Relaxed structures: amorphous SiO2/HfO2 with an oxide layer of 75% Sc and 25% Hg

Each slab has the added oxide between SiO2 below and HfO2 above. Learned potentials melted, quenched and relaxed it. DFT then relaxed only its middle, for up to 12 steps.

A slab (Hf24Hg2O107Sc6Si24), relaxed in r2SCAN:
163
Lattice="10.5 0 0 0 10.5 0 0 0 29" pbc="T T F"
O 1.021 2.878 5.402
O 8.848 3.365 5.381
O 9.662 0.844 5.532
O 8.934 8.699 5.529
O 3.728 3.622 5.567
O 1.872 5.429 5.588
O 8.555 5.945 5.611
O 5.6 1.878 5.87
Si 10.038 2.383 5.921
O 6.349 4.383 5.863
Si 2.183 3.877 5.997
Si 7.954 4.515 6.128
O 3.03 7.819 6.216
Si 5.149 3.364 6.315
Si 9.135 7.288 6.33
Si 8.817 10.15 6.264
O 4.617 9.996 6.384
O 7.244 10.468 6.38
Si 1.817 6.752 6.544
O 0.26 7.228 6.508
Si 5.798 0.552 6.76
Si 4.233 8.568 7.051
O 5.679 7.827 7.246
O 10.024 2.492 7.549
O 2.139 3.711 7.618
O 8.171 4.303 7.743
O 8.223 7.359 7.689
O 9.385 9.998 7.765
O 4.959 3.397 7.943
O 2.187 6.271 8.055
O 5.723 0.973 8.342
Si 6.803 7.678 8.415
Si 9.48 3.697 8.491
O 0.044 4.913 8.594
O 3.749 8.803 8.565
O 1.15 9.013 8.562
Si 1.66 4.864 8.65
Si 10.202 9.527 9.046
Si 5.395 2.367 9.103
O 6.308 6.501 9.428
O 6.958 8.987 9.391
Si 2.485 9.137 9.52
O 4.015 2.33 9.875
O 9.391 8.409 9.933
O 9.105 3.175 9.954
O 2.621 0.144 10.068
O 10.334 0.278 10.071
O 6.56 2.766 10.171
O 2.051 4.506 10.176
Si 7.964 8.779 10.656
O 2.226 8.214 10.847
Si 3.397 1.283 10.908
Si 7.82 3.463 10.898
Si 6.55 6.264 11.017
O 7.56 5.021 11.138
Si 1.991 3.831 11.647
O 7.364 7.583 11.577
O 8.294 10.074 11.608
Si 9.899 10.484 11.598
O 2.322 2.249 11.678
O 4.561 0.712 11.822
O 5.203 5.996 11.849
O 0.481 3.879 12.321
Si 1.64 8.562 12.345
O 0.135 9.213 12.254
O 8.386 2.959 12.355
O 10.296 1.252 12.46
O 2.933 4.726 12.626
Si 9.934 2.763 12.881
Si 4.436 5.34 13.144
O 2.577 9.633 13.119
O 1.446 7.33 13.358
Sc 4.181 0.532 13.714
O 5.24 4.171 13.853
O 3.875 6.441 14.187
O 3.271 2.117 14.522
O 9.992 2.692 14.501
Sc 2.038 5.805 14.595
Hg 7.857 2.117 14.829
Hg 8.367 8.818 14.82
O 4.611 9.373 14.825
O 5.801 1.196 14.907
Sc 2.782 8.699 14.946
Sc 1.557 2.081 15.405
Sc 4.953 3.018 15.478
O 2.068 0.039 15.803
O 1.92 4.093 15.754
O 7.815 0.115 16.039
O 2.018 7.2 15.982
O 7.012 7.909 16.16
O 6.883 3.521 16.28
Sc 5.667 10.109 16.287
O 4.52 0.808 17.349
O 4.177 3.245 17.355
O 1.633 2.062 17.549
O 3.841 8.838 17.624
O 9.27 2.113 17.742
O 0.955 5.665 17.748
Hf 2.521 0.158 17.788
Hf 2.324 4.063 17.777
O 3.61 5.723 17.817
O 9.142 9.024 17.821
O 8.567 5.616 17.881
O 1.303 9.037 17.862
Hf 7.766 3.659 18.019
Hf 2.255 7.259 18.026
Hf 7.736 7.505 18.019
Hf 8.141 0.381 18.05
O 6.57 9.535 18.329
O 6.802 1.771 18.615
Hf 4.878 2.202 18.943
O 6.074 7.136 19.045
O 6.155 4.122 19.085
Hf 10.187 5.589 19.312
Hf 4.902 8.957 19.312
O 1.114 0.388 19.448
Hf 0.06 2.116 19.359
O 1.001 3.859 19.413
Hf 4.818 5.536 19.38
Hf 10.477 9.068 19.39
O 0.936 7.274 19.644
O 3.906 0.327 19.708
O 9.084 0.313 19.799
O 3.645 3.797 19.775
O 9.001 3.797 19.785
O 3.638 7.372 19.825
O 8.92 7.376 19.788
O 10.134 2.087 21.439
O 10.134 5.582 21.443
O 10.135 9.088 21.441
O 4.887 2.09 21.458
O 4.885 5.588 21.458
O 4.887 9.084 21.457
O 2.359 2.086 21.646
O 7.605 2.083 21.642
O 2.36 5.582 21.648
O 7.605 5.585 21.636
O 2.361 9.087 21.647
O 7.606 9.083 21.633
Hf 3.475 0.337 21.94
Hf 8.723 0.334 21.92
Hf 3.477 3.834 21.944
Hf 8.723 3.834 21.921
Hf 3.478 7.335 21.941
Hf 8.725 7.334 21.921
Hf 0.882 2.084 23.029
Hf 6.141 2.082 23.04
Hf 0.886 5.581 23.031
Hf 6.142 5.583 23.037
Hf 0.886 9.085 23.028
Hf 6.143 9.081 23.035
O 4.846 0.337 23.412
O 10.09 0.339 23.394
O 4.847 3.838 23.417
O 10.092 3.833 23.396
O 4.846 7.335 23.417
O 10.093 7.335 23.395
O 2.031 0.334 23.461
O 7.289 0.328 23.454
O 2.034 3.831 23.465
O 7.29 3.835 23.453
O 2.032 7.334 23.457
O 7.291 7.334 23.451

A slab (Hf24Hg2O107Sc6Si24), relaxed in r2SCAN:
163
Lattice="10.5 0 0 0 10.5 0 0 0 29" pbc="T T F"
O 0.058 4.29 5.209
O 0.013 8.662 5.201
O 9.067 2.102 5.318
O 8.322 10.027 5.28
O 1.52 6.485 5.452
O 8.272 7.332 5.475
O 2.578 8.879 5.541
O 6.614 1.457 5.599
O 2.605 4.09 5.574
O 8.034 4.657 5.672
Si 9.26 3.594 5.878
Si 1.323 4.971 5.949
Si 1.286 8.006 5.93
Si 9.034 8.709 5.851
Si 8.101 0.973 5.954
O 4.821 10.1 5.965
O 4.25 2.17 6.058
O 4.728 7.453 6.095
O 4.949 4.838 6.397
Si 3.943 8.838 6.391
Si 5.319 1.043 6.454
Si 3.852 3.66 6.487
Si 8.076 6.075 6.479
Si 5.199 6.271 7.101
O 6.773 6.34 7.362
O 9.481 3.463 7.495
O 1.049 8.034 7.542
O 9.126 8.83 7.475
O 8.233 0.871 7.577
O 1.112 4.947 7.577
O 9.29 6.03 7.56
O 5.707 0.946 8.045
O 3.523 3.583 8.047
O 3.565 8.89 7.97
Si 10.117 4.784 8.199
O 4.507 6.543 8.549
Si 10.39 8.672 8.478
Si 7.152 0.854 8.796
O 1.491 1.993 8.824
O 0.341 10.143 8.917
Si 2.546 3.218 9.242
Si 3.854 7.894 9.202
O 7.164 9.924 9.576
O 10.079 4.564 9.747
Si 0.831 0.86 9.814
O 9.886 7.773 9.752
O 7.632 2.015 9.851
O 2.192 4.697 9.92
O 2.466 7.966 10.073
O 5.011 8.485 10.143
O 10.157 1.61 10.583
Si 6.01 9.604 10.684
O 1.94 0.128 10.838
O 3.187 2.806 10.776
O 5.377 0.532 11.077
Si 8.69 2.094 11.111
Si 1.996 8.99 11.286
Si 10.21 4.524 11.359
Si 9.887 7.539 11.397
Si 2.511 4.213 11.461
O 8.915 3.617 11.722
O 10.483 6.053 11.77
O 0.518 8.641 11.812
O 1.032 3.78 12.007
O 6.617 9.173 12.119
O 8.531 7.567 12.234
Hg 3.668 1.085 12.295
O 8.317 1.111 12.281
O 3.419 5.058 12.429
O 5.722 6.248 12.405
O 3.085 8.854 12.422
Sc 6.596 0.626 12.953
O 5.403 2.328 13.121
Sc 3.752 7.085 13.31
Hf 6.837 7.559 13.282
Sc 5.292 4.504 13.476
O 4.999 8.637 14.059
O 6.851 3.879 14.663
O 2.376 7.027 14.72
O 10.472 8.301 14.672
Hg 2.466 1.758 14.769
O 5.067 6.148 14.763
O 4.426 0.567 14.876
O 4.084 3.569 14.939
O 7.075 0.779 14.952
O 2.448 9.52 15.078
Si 4.104 9.484 15.133
O 7.396 7.573 15.248
Si 1.449 8.191 15.303
Hf 5.687 2.256 15.416
O 9.468 5.656 15.684
Hf 9.275 7.592 16.129
Hf 8.285 4.191 16.15
O 9.666 2.592 16.313
Sc 8.369 0.916 16.505
Hf 5.637 6.906 16.528
O 4.601 8.854 16.552
O 2.052 2.481 16.731
Sc 3.503 4.183 16.782
O 8.822 9.49 16.831
O 7.1 2.59 16.878
O 0.98 8.07 16.89
O 6.952 5.511 17.136
O 4.637 2.259 17.195
O 1.68 4.992 17.236
O 4.188 5.925 17.522
Hf 0.435 3.438 17.816
O 2.704 10.21 17.959
O 7.293 0.44 18.177
O 9.006 4.269 18.189
O 8.743 7.295 18.275
O 6.18 8.146 18.359
Hf 2.999 1.7 18.464
Hf 4.429 9.166 18.64
Sc 6.251 2.15 18.671
Hf 1.252 8.953 18.747
Hf 8.116 9.226 18.782
O 3.373 3.732 18.925
O 3.097 7.794 18.944
O 1.091 1.887 18.988
Hf 7.759 5.62 19.044
Hf 2.471 5.768 18.979
O 10.032 9.923 19.234
O 4.721 0.638 19.293
O 0.891 4.529 19.535
O 6.216 4.178 19.557
O 0.866 7.145 19.658
O 6.859 1.665 20.503
O 1.932 9.813 20.594
O 9.497 2.14 20.678
O 9.139 5.423 20.717
O 6.956 6.475 20.82
O 3.539 5.69 20.936
O 7.128 9.306 20.875
O 4.444 9.064 21.017
Hf 0.333 0.513 21.217
Hf 0.047 3.858 21.181
Hf 5.031 4.171 21.202
Hf 5.473 0.41 21.284
O 4.336 2.249 21.357
Hf 10.439 7.12 21.439
O 9.981 9.089 21.553
O 1.36 2.409 21.708
Hf 5.611 7.593 21.964
Hf 8.03 2.094 22.127
O 6.664 3.59 22.249
O 0.975 5.315 22.188
Hf 7.819 5.402 22.344
Hf 2.818 9.229 22.42
O 1.522 7.643 22.646
Hf 8.203 9.373 22.586
O 9.351 0.645 22.738
O 5.541 5.665 22.651
O 6.853 0.551 22.793
Hf 2.946 2 22.79
O 9.127 3.783 22.77
Hf 2.829 5.902 22.751
O 8.902 7.062 22.83
O 1.624 0.292 22.95
O 4.137 0.31 22.91
O 3.907 7.615 23.183
O 3.276 3.95 23.265
O 6.67 8.351 23.357

A slab (Hf24Hg2O107Sc6Si24), relaxed in r2SCAN:
163
Lattice="10.5 0 0 0 10.5 0 0 0 29" pbc="T T F"
O 4.976 3.59 5.439
O 7.311 4.863 5.49
O 5.118 6.359 5.499
O 5.819 0.955 5.64
O 6.064 8.851 5.551
O 8.697 2.614 5.745
O 8.28 0.032 5.772
O 0.345 1.408 5.818
O 3.318 1.573 5.917
Si 5.746 4.946 5.955
Si 4.845 2.131 6.191
O 9.864 5.05 6.248
Si 5.002 7.804 6.229
O 3.46 8.271 6.154
Si 6.719 10.214 6.176
Si 9.296 1.217 6.321
Si 8.514 4.124 6.303
Si 1.825 1.175 6.495
O 1.703 10.051 6.501
O 1.164 7.209 6.706
Si 2.095 8.552 6.981
Si 0.31 5.913 7.28
O 5.679 4.941 7.588
O 5.481 2.404 7.701
O 1.847 2.175 7.783
O 7.958 3.794 7.799
O 5.318 7.782 7.829
O 6.62 9.999 7.813
O 9.252 0.925 7.951
O 1.253 4.799 8.012
Si 6.4 3.652 8.272
O 9.771 6.56 8.306
O 2.117 8.838 8.579
Si 1.799 3.466 8.762
Si 5.643 9.071 8.762
O 8.858 8.914 8.98
O 4.357 10.012 9.08
Si 9.059 0.019 9.253
Si 9.494 7.543 9.566
O 6.256 3.652 9.847
Si 3.164 9.12 9.765
O 3.012 3.789 9.856
O 0.849 2.949 10.043
O 10.453 0.09 10.08
O 7.89 0.66 10.149
O 6.291 8.716 10.187
O 3.888 7.819 10.454
O 0.271 7.993 10.489
O 8.547 6.694 10.555
O 2.274 9.748 10.942
Si 0.673 9.496 10.992
Si 2.095 3.127 11.134
Si 5.335 7.906 11.231
O 6.042 6.467 11.343
Si 6.352 3.578 11.436
Si 7.814 1.012 11.734
Si 7.588 6.128 11.69
O 2.85 1.923 11.869
O 6.574 2.067 11.93
O 7.633 4.521 11.853
O 9.147 1.78 12.193
O 5.031 4.174 12.164
O 1.382 3.894 12.445
O 0.256 9.678 12.532
O 7.606 10.189 12.603
O 5.166 8.562 12.683
O 7.928 6.824 13.135
Sc 10.293 2.658 13.345
Sc 3.308 1.306 13.714
Si 4.744 4.603 13.699
O 3.424 5.597 13.808
Hg 3.225 7.728 13.772
Sc 6.369 9.727 13.973
Si 0.868 10.068 13.958
O 5.025 0.582 14.143
Sc 1.337 5.135 14.097
O 2.423 9.616 14.1
O 1.146 1.204 14.151
O 9.839 4.448 14.169
O 6.02 5.406 14.33
O 4.5 3.228 14.488
Si 7.157 6.524 14.525
O 0.79 6.935 14.593
O 10.203 9.604 15.006
O 6.47 7.887 15.132
O 9.665 2.114 15.355
O 7.164 0.544 15.535
Sc 5.483 1.86 15.692
O 8.247 6.207 15.715
O 3.254 1.452 15.847
O 1.412 4.042 15.834
Hf 9.169 4.113 15.998
Hf 10.187 7.683 16.019
Hf 8.952 0.414 16.3
O 7.318 3.539 16.255
Hf 1.467 1.92 16.375
O 8.575 8.883 16.799
O 0.541 0.395 17.233
Hf 6.777 7.858 17.204
O 1.032 8.331 17.185
O 10.165 5.847 17.342
O 10.264 3.12 17.529
O 5.582 9.324 17.522
O 5.196 2.592 17.631
O 5.718 6.13 17.68
Hf 1.351 4.617 17.846
Sc 6.431 4.193 17.945
O 2.326 2.884 18.137
O 2.806 5.803 18.134
O 8.4 1.089 18.222
Hf 1.324 9.489 18.735
O 7.955 7.415 18.844
O 2.964 0.44 18.867
O 8.204 4.328 18.981
O 2.973 8.317 19.101
Hf 4.004 2.305 19.158
Hf 9.489 2.474 19.219
Hf 4.319 6.302 19.207
Hf 4.501 9.628 19.182
Hf 9.368 6.127 19.272
Hg 8.471 9.624 19.334
O 5.038 4.358 19.632
O 0.286 4.469 19.691
O 0.107 7.906 19.701
O 0.169 0.892 19.777
O 5.39 0.898 19.772
O 5.467 7.886 19.791
O 4.161 2.636 21.364
O 9.412 2.632 21.363
O 4.164 6.129 21.359
O 9.411 6.134 21.359
O 4.161 9.645 21.356
O 9.41 9.644 21.355
O 1.437 2.634 21.562
O 6.687 2.631 21.553
O 1.434 6.131 21.556
O 6.685 6.127 21.559
O 1.434 9.636 21.552
O 6.684 9.63 21.556
Hf 0.318 0.884 21.847
Hf 5.568 0.881 21.845
Hf 5.569 4.378 21.85
Hf 0.321 7.884 21.843
Hf 5.574 7.879 21.846
Hf 0.32 4.381 21.851
Hf 2.905 2.632 22.95
Hf 8.152 2.628 22.945
Hf 2.906 6.131 22.941
Hf 8.156 6.128 22.944
Hf 2.905 9.636 22.94
Hf 8.157 9.633 22.941
O 4.194 0.884 23.318
O 9.443 0.881 23.32
O 4.196 4.383 23.322
O 9.444 4.383 23.319
O 4.198 7.885 23.311
O 9.448 7.885 23.312
O 1.752 0.881 23.374
O 7.001 0.881 23.37
O 1.756 4.385 23.376
O 7.004 4.377 23.375
O 1.759 7.884 23.364
O 7.009 7.879 23.371

A slab (Hf24Hg2O107Sc6Si24), relaxed in r2SCAN:
163
Lattice="10.5 0 0 0 10.5 0 0 0 30" pbc="T T F"
O 4.485 0.013 5.339
O 4.401 7.62 5.401
O 4.502 2.638 5.885
Si 3.951 9.093 5.937
O 2.312 8.982 5.979
O 3.802 5.15 6.081
Si 5.057 1.201 6.336
O 6.688 1.162 6.5
O 2.048 3.235 6.713
Si 3.596 3.694 6.729
Si 4.222 6.594 6.682
O 0.42 6.954 7.115
Si 1.615 8.083 7.188
O 10.227 4.294 7.338
O 8.996 0.065 7.388
O 5.656 6.439 7.424
O 4.698 9.013 7.401
O 8.428 6.353 7.614
O 2.917 7.122 7.597
Si 7.608 0.792 7.817
Si 0.862 3.185 7.813
O 4.47 0.941 7.853
Si 9.959 5.845 7.854
O 0.477 1.61 7.996
O 0.916 9.347 7.989
Si 10.395 0.1 8.25
O 4.059 3.789 8.277
Si 6.963 6.134 8.316
Si 5.059 10.08 8.549
O 6.933 4.547 8.607
O 8.03 2.126 8.688
O 6.671 10.283 8.716
O 1.39 3.783 9.24
O 10.388 5.928 9.439
Si 7.529 3.335 9.619
O 6.784 7.122 9.607
O 5.948 2.48 9.746
Si 4.569 3.269 9.704
O 9.976 10.477 9.818
O 9.197 3.715 9.866
Si 0.079 4.441 10.09
O 4.553 9.899 10.055
O 3.397 2.332 10.333
O 4.817 4.511 10.808
Si 6.176 7.354 11.059
O 4.546 7.481 11.16
Si 10.346 0.347 11.312
O 7.336 3.69 11.294
O 1.299 1.048 11.385
Si 2.663 1.866 11.647
O 0.355 4.498 11.69
Si 6.124 4.572 11.772
O 6.824 8.662 11.815
Sc 5.395 10.252 11.754
O 9.182 1.277 11.977
O 6.609 6.112 12.01
O 10.46 9.479 12.192
O 2.08 7.912 12.407
O 3.724 0.93 12.491
Si 3.672 7.623 12.529
O 2.267 3.046 12.672
O 6.675 0.829 12.915
Si 0.991 3.956 13.051
O 3.843 6.169 13.24
Si 0.848 8.598 13.217
O 4.28 8.992 13.22
Si 8.184 1.22 13.26
O 5.697 4.199 13.335
Hg 8.202 8.059 13.386
O 10.33 7.574 13.936
O 10.443 3.006 14.032
O 1.407 5.104 14.038
O 7.899 2.712 14.075
Si 4.603 5.129 14.184
Hf 3.388 0.094 14.326
O 8.967 0.327 14.376
O 1.466 9.616 14.407
Sc 5.893 2.728 14.94
O 3.967 3.805 14.919
Si 9.121 3.452 14.953
O 4.984 1.021 15.247
O 2.161 1.514 15.184
O 8.949 5.026 15.17
O 5.32 5.985 15.347
Sc 0.111 1.001 15.366
Sc 0.482 6.147 15.403
O 2.366 7.161 15.623
O 7.873 7.645 15.598
O 3.749 9.442 15.981
O 9.227 2.468 16.272
Hf 2.551 3.193 16.4
Hg 7.496 9.409 16.46
O 1.182 4.678 16.662
Hf 1.787 8.832 16.675
O 6.495 3.462 16.768
Sc 7.491 6.015 16.761
Hf 3.922 6.562 16.828
O 0.172 10.248 16.883
O 0.19 7.561 17.039
Hf 4.572 0.333 17.23
O 3.652 4.716 17.432
O 6.847 0.525 17.527
O 4.058 2.24 17.532
O 1.185 2.302 17.608
O 5.688 6.834 17.709
O 8.958 4.682 17.777
O 2.553 10.447 17.98
Hf 8.02 3.021 18.145
O 2.954 7.831 18.08
Sc 0.352 4.258 18.42
O 8.018 7.1 18.498
Hf 5.018 3.774 18.625
Hf 0.475 0.748 18.673
O 5.121 9.611 18.725
Hf 9.867 7.755 18.853
O 6.811 4.633 19.116
O 9.773 2.513 19.329
O 8.987 10.251 19.433
O 6.701 2.082 19.608
O 0.122 6.08 19.568
O 0.921 9.104 19.612
Hf 3.193 9.241 19.604
Hf 6.255 6.604 19.663
Hf 6.931 10.428 19.669
O 4.455 5.457 19.805
O 1.611 3.917 20.016
O 4.331 2.923 20.307
O 1.378 0.986 20.436
O 6.837 8.56 20.515
O 4.011 0.232 20.659
O 9.437 7.885 20.886
O 3.671 7.952 21.011
Hf 3.22 4.495 21.204
Hf 0.524 2.704 21.265
Hf 0.107 6.212 21.645
Hf 10.475 9.652 21.59
Hf 5.815 2.585 21.655
O 6.555 6.305 21.669
O 6.643 0.584 21.769
O 2.099 5.954 21.914
Hf 3.002 0.863 22.149
O 10.192 4.288 22.195
Hf 7.864 7.906 22.23
O 10.15 1.12 22.292
O 2.25 2.791 22.321
O 4.884 4.415 22.423
O 7.672 2.995 22.487
O 1.717 9.918 22.453
O 0.63 7.829 22.701
Hf 2.721 7.987 22.704
O 8.806 9.585 22.848
O 8.928 6.328 22.937
O 4.718 1.606 22.973
Hf 8.44 1.244 23.407
Hf 5.525 6.128 23.446
O 3.838 9.72 23.405
Hf 5.758 10.171 23.386
Hf 8.564 4.371 23.622
O 6.324 8.199 23.557
O 3.771 6.86 23.948
O 6.91 5.13 24.42
O 9.163 2.715 24.526
O 6.998 0.552 24.577

A slab (Hf24Hg2O107Sc6Si24), relaxed in r2SCAN:
163
Lattice="10.5 0 0 0 10.5 0 0 0 29" pbc="T T F"
O 0.985 2.749 5.325
O 1.237 5.369 5.451
O 4.037 5.784 5.522
O 2.121 0.061 5.699
O 10.129 0.573 5.699
O 2.299 7.861 5.676
O 9.185 4.072 5.907
Si 1.067 1.28 6.034
Si 0.334 4.105 6.022
O 6.572 4.59 6.01
Si 2.515 6.272 5.999
O 8.583 8.67 6.004
O 7.373 2.01 6.087
O 6.233 7.219 6.07
Si 5.492 5.781 6.336
Si 7.741 3.559 6.538
O 6.373 9.893 6.543
Si 1.964 9.177 6.574
Si 9.562 9.841 6.612
Si 7.108 8.425 6.703
Si 7.122 0.737 7.102
O 0.416 9.106 7.124
O 8.574 0.166 7.629
O 1.441 1.63 7.603
O 0.587 4.054 7.622
O 2.531 6.176 7.617
O 5.068 5.57 7.897
O 2.905 9.26 7.9
O 7.752 3.458 8.194
O 3.155 3.699 8.167
Si 1.657 3.068 8.339
O 7.347 8.009 8.262
O 6.284 1.317 8.358
Si 3.575 5.255 8.451
Si 6.923 2.545 9.275
Si 3.06 9.886 9.374
O 3.574 0.945 9.501
Si 7.611 7.72 9.801
O 5.501 2.913 10.011
O 1.452 3.296 9.966
O 3.179 5.414 10.02
O 9.224 7.741 9.962
O 1.562 9.797 10.017
O 4.239 8.986 10.086
O 0.53 5.72 10.174
O 7.089 6.282 10.375
O 8.034 2.355 10.454
Si 4.542 1.707 10.572
Si 1.781 4.792 10.662
O 6.854 8.873 10.653
Si 10.143 6.825 10.949
Si 5.397 9.375 11.148
O 5.521 0.529 11.193
Si 1.257 9.325 11.545
O 0.639 7.842 11.688
O 3.658 2.323 11.77
Si 7.53 5.818 11.891
Si 8.12 2.811 12.032
O 9.131 6.104 11.981
O 7.253 4.213 12.166
O 2.666 9.344 12.25
O 1.883 4.798 12.259
O 0.208 10.25 12.396
Hg 0.787 1.812 12.661
O 9.547 3.183 12.715
O 5.282 9.058 12.739
O 7.417 1.723 12.949
O 6.682 6.448 13.065
Si 3.836 2.502 13.403
Sc 6.291 0.291 13.486
O 4.387 4.015 13.735
O 4.607 1.192 13.921
Sc 3.463 8.667 13.862
O 2.299 2.688 13.991
Hf 2.407 4.88 14.211
Sc 6.347 4.849 14.355
O 3.023 6.763 14.378
Hf 0.031 9.64 14.529
O 10.095 7.587 14.607
O 9.842 1.132 14.746
O 7.548 9.886 14.838
O 1.937 9.745 14.918
Sc 9.585 3.366 14.956
O 8.553 5.222 15.044
O 0.508 4.999 15.088
Hg 6.798 8.012 15.175
O 6.403 3.117 15.428
Si 9.833 6.213 15.465
O 5.676 6.295 15.486
O 4.228 8.775 15.749
O 3.224 4.794 16.231
Sc 8.548 0.697 16.31
O 4.101 1.794 16.398
Hf 3.885 6.815 16.401
O 9.975 9.637 16.43
Sc 3.325 10.374 16.549
Si 5.68 2.311 16.587
O 8.995 2.762 16.724
O 9.839 6.663 17.055
O 6.546 1.063 17.151
O 2.088 7.302 17.568
O 1.655 2.277 17.739
Hf 3.251 3.362 17.723
O 1.863 10.077 17.825
O 5.128 7.165 17.861
Hf 0.364 8.628 17.89
O 5.33 3.086 18.022
O 8.952 0.792 18.272
O 4.524 10.066 18.378
O 8.861 8.522 18.525
Hf 8.873 2.81 18.766
O 8.517 4.726 18.752
O 2.847 4.716 19.08
Hf 5.507 1.182 19.207
Hf 8.767 6.566 19.193
Hf 1.578 1.004 19.279
Hf 5.347 8.419 19.287
Hf 2.136 6.431 19.399
O 3.526 1.864 19.667
O 0.204 7.096 19.708
O 0.259 9.866 19.654
O 6.693 10.017 19.678
O 7.225 2.21 19.838
Hf 8.702 10.098 19.752
O 0.03 2.298 19.861
O 7.061 7.373 19.911
O 3.548 7.702 19.946
O 1.831 0.914 21.502
O 5.34 0.918 21.5
O 8.841 0.917 21.496
O 1.829 6.166 21.504
O 5.338 6.171 21.5
O 8.835 6.17 21.506
O 1.833 3.438 21.702
O 5.336 3.442 21.692
O 8.835 3.445 21.694
O 1.843 8.691 21.699
O 5.343 8.694 21.691
O 8.846 8.692 21.699
Hf 0.082 2.324 21.985
Hf 3.586 2.327 21.988
Hf 7.088 2.326 21.981
Hf 0.092 7.575 21.992
Hf 3.592 7.578 21.986
Hf 7.092 7.577 21.986
Hf 1.834 4.91 23.087
Hf 5.337 4.912 23.081
Hf 8.835 4.91 23.087
Hf 1.844 10.16 23.088
Hf 5.345 10.16 23.082
Hf 8.845 10.163 23.083
O 0.087 0.949 23.457
O 3.589 0.951 23.456
O 7.097 0.951 23.451
O 0.081 3.758 23.514
O 3.588 3.762 23.512
O 7.084 3.761 23.51
O 0.086 6.199 23.464
O 3.585 6.202 23.453
O 7.083 6.203 23.459
O 0.097 9.007 23.519
O 3.599 9.01 23.514
O 7.092 9.011 23.512

A slab (Hf24Hg2O107Sc6Si24), relaxed in r2SCAN:
163
Lattice="10.5 0 0 0 10.5 0 0 0 29" pbc="T T F"
O 5.09 1.649 5.422
O 2.459 2.173 5.438
O 3.092 10.142 5.405
O 7.808 2.2 5.687
O 2.63 7.328 5.712
Si 3.602 1.123 5.908
O 6.095 4.151 5.949
O 10.441 2.784 6.002
Si 6.279 2.517 6.139
O 2.141 4.635 6.096
O 9.418 0.23 6.166
O 0.182 6.115 6.158
Si 1.507 3.139 6.335
Si 3.26 8.761 6.255
Si 9.194 1.832 6.464
Si 1.749 6.162 6.488
O 4.846 8.746 6.479
O 8.343 5.433 6.595
O 9.32 8.074 6.722
Si 6.777 5.261 6.939
O 6.265 6.781 6.894
O 7.219 9.412 7.017
Si 9.443 6.507 7.094
Si 8.832 9.543 7.118
Si 6.088 8.315 7.385
O 3.617 1.126 7.538
O 6.202 2.205 7.738
O 2.619 8.9 7.733
O 1.699 2.822 7.929
O 8.988 1.961 8.088
O 1.749 6.509 8.095
O 6.53 4.688 8.439
Si 3.077 2.262 8.566
O 9.324 9.931 8.617
O 4.138 3.494 8.666
O 9.465 6.393 8.725
Si 5.746 3.326 8.816
Si 2.61 7.685 8.807
O 5.972 8.357 9.017
O 3.969 6.852 9.121
Si 8.676 0.804 9.249
O 7.122 0.617 9.591
Si 5.179 7.417 10.036
O 2.854 1.657 10.061
O 2.082 8.294 10.209
Si 9.649 6.043 10.295
O 6.19 3.452 10.421
O 9.456 1.06 10.641
O 6.022 6.22 10.637
O 8.384 5.086 10.791
O 0.531 5.479 10.886
O 9.473 7.545 10.9
Si 6.806 4.87 11.072
O 4.551 8.374 11.197
Hg 6.012 1.008 11.273
Si 2.975 8.684 11.505
Si 2.937 1.358 11.658
O 2.841 10.246 11.884
Si 9.166 0.558 12.156
O 4.357 1.871 12.289
Si 9.443 8.09 12.385
O 1.799 2.061 12.546
O 9.934 9.636 12.46
O 7.668 0.214 12.636
Sc 1.518 5.633 12.61
O 6.469 4.802 12.672
O 2.492 7.743 12.734
O 3.212 4.751 12.882
O 9.752 1.786 13.009
O 7.98 7.784 13.004
O 10.472 7.277 13.385
Si 0.587 2.501 13.527
Sc 4.562 3.572 13.613
O 0.405 4.143 13.594
Hf 7.06 6.23 14.046
Hg 3.064 8.614 14.531
Sc 7.487 9.571 14.463
O 6.512 2.861 14.726
O 6.187 7.947 14.712
Si 0.018 7.698 15.026
O 0.699 2.197 15.114
O 6.353 0.404 15.179
O 8.453 5.583 15.224
O 0.813 9.124 15.165
O 5.472 5.649 15.333
O 8.72 0.54 15.381
Si 7.406 1.672 15.547
O 3.935 3.244 15.492
O 0.544 6.295 15.628
O 9.048 8.061 15.649
Hf 10.364 4.224 15.673
O 8.678 2.985 15.941
O 4.155 9.119 16.166
Sc 5.721 3.817 16.307
Hf 10.487 0.271 16.376
Hf 5.208 7.401 16.402
O 1.353 4.121 17.092
Hf 8.578 6.595 17.148
O 1.789 1.021 17.248
O 6.874 1.904 17.222
O 6.977 7.954 17.242
Sc 2.983 2.931 17.287
O 9.566 4.785 17.513
O 7.076 4.948 17.559
O 2.289 8.343 17.683
O 9.689 1.496 17.811
O 10.289 9.53 17.87
Hf 3.17 10.097 17.891
O 4.549 4.105 18.004
O 4.218 1.474 18.13
Hf 8.506 3.115 18.051
O 4.974 6.88 18.404
O 9.949 6.885 18.552
O 4.892 9.74 18.895
Hf 5.952 1.19 19.006
Hf 0.682 4.837 18.979
Hf 0.871 8.269 18.999
Hf 5.81 5.118 19.112
Sc 0.684 1.579 19.157
Hf 6.346 8.395 19.157
O 1.988 3.159 19.434
O 6.943 3.062 19.518
O 9.892 3.303 19.517
O 7.292 10.169 19.523
O 1.819 6.449 19.589
O 7.268 6.607 19.612
O 1.943 10.165 19.563
O 0.752 1.366 21.193
O 6.001 1.361 21.204
O 0.747 4.862 21.193
O 5.997 4.856 21.206
O 0.749 8.364 21.195
O 5.998 8.352 21.206
O 3.281 1.361 21.389
O 8.529 1.359 21.398
O 3.277 4.865 21.391
O 8.524 4.856 21.406
O 3.279 8.364 21.39
O 8.527 8.358 21.401
Hf 2.163 3.112 21.672
Hf 7.412 3.106 21.693
Hf 2.162 6.613 21.674
Hf 7.412 6.607 21.693
Hf 2.164 10.113 21.674
Hf 7.416 10.108 21.688
Hf 4.747 1.359 22.785
Hf 10.005 1.36 22.784
Hf 4.746 4.861 22.787
Hf 10.004 4.857 22.785
Hf 4.746 8.36 22.787
Hf 10.002 8.359 22.785
O 0.798 10.115 23.149
O 0.8 3.112 23.15
O 3.6 3.112 23.201
O 6.042 3.107 23.165
O 8.857 3.106 23.218
O 0.798 6.611 23.151
O 3.6 6.614 23.206
O 6.043 6.605 23.165
O 8.858 6.611 23.215
O 3.599 10.111 23.209
O 6.042 10.109 23.156
O 8.856 10.111 23.215
